Relaxed crystal structures

CsMo3Se3 (P63/m), relaxed in r2SCAN:
{"group": "P6_3/m", "cell": {"a": 9.735, "c": 4.495}, "sites": [["Cs", "2c", "1/3", "2/3", 0.25], ["Mo", "6h", 0.0241, 0.1669, 0.25], ["Se", "6h", 0.3339, 0.2845, 0.25]]}

TlMo3Se3 (P63/m), relaxed in r2SCAN:
{"group": "P6_3/m", "cell": {"a": 9.141, "c": 4.492}, "sites": [["Tl", "2c", "1/3", "2/3", 0.25], ["Mo", "6h", 0.0313, 0.1799, 0.25], ["Se", "6h", 0.3598, 0.2957, 0.25]]}

TlMo3Te3 (P63/m), relaxed in r2SCAN:
{"group": "P6_3/m", "cell": {"a": 9.701, "c": 4.593}, "sites": [["Tl", "2c", "1/3", "2/3", 0.25], ["Mo", "6h", 0.0274, 0.1687, 0.25], ["Te", "6h", 0.3624, 0.3035, 0.25]]}

TlMo3S3 (P63/m), relaxed in r2SCAN:
{"group": "P6_3/m", "cell": {"a": 8.827, "c": 4.427}, "sites": [["Tl", "2c", "1/3", "2/3", 0.25], ["Mo", "6h", 0.0354, 0.1878, 0.25], ["S", "6h", 0.3549, 0.2857, 0.25]]}

PbMo3Se3 (P63/m), relaxed in r2SCAN:
{"group": "P6_3/m", "cell": {"a": 8.704, "c": 4.557}, "sites": [["Pb", "2c", "1/3", "2/3", 0.25], ["Mo", "6h", 0.0504, 0.1952, 0.25], ["Se", "6h", 0.387, 0.2904, 0.25]]}

InMo3Se3 (P63/m), relaxed in r2SCAN:
{"group": "P6_3/m", "cell": {"a": 9.05, "c": 4.493}, "sites": [["In", "2c", "1/3", "2/3", 0.25], ["Mo", "6h", 0.0324, 0.182, 0.25], ["Se", "6h", 0.3642, 0.2972, 0.25]]}

HgMo3Se3 (P63/m), relaxed in r2SCAN:
{"group": "P6_3/m", "cell": {"a": 9.594, "c": 4.416}, "sites": [["Hg", "2c", "1/3", "2/3", 0.25], ["Mo", "6h", 0.0199, 0.1723, 0.25], ["Se", "6h", 0.3334, 0.2928, 0.25]]}

HgMo3Te3 (P63/m), relaxed in r2SCAN:
{"group": "P6_3/m", "cell": {"a": 10, "c": 4.567}, "sites": [["Hg", "2c", "1/3", "2/3", 0.25], ["Mo", "6h", 0.0225, 0.1629, 0.25], ["Te", "6h", 0.3469, 0.2971, 0.25]]}

CuMo3Se3 (P63/m), relaxed in r2SCAN:
{"group": "P6_3/m", "cell": {"a": 8.82, "c": 4.478}, "sites": [["Cu", "2c", "1/3", "2/3", 0.25], ["Mo", "6h", -0.0448, 0.1465, 0.25], ["Se", "6h", 0.2888, 0.3817, 0.25]]}

InMo3Te3 (P63/m), relaxed in r2SCAN:
{"group": "P6_3/m", "cell": {"a": 9.611, "c": 4.591}, "sites": [["In", "2c", "1/3", "2/3", 0.25], ["Mo", "6h", 0.0281, 0.1704, 0.25], ["Te", "6h", 0.3666, 0.3053, 0.25]]}
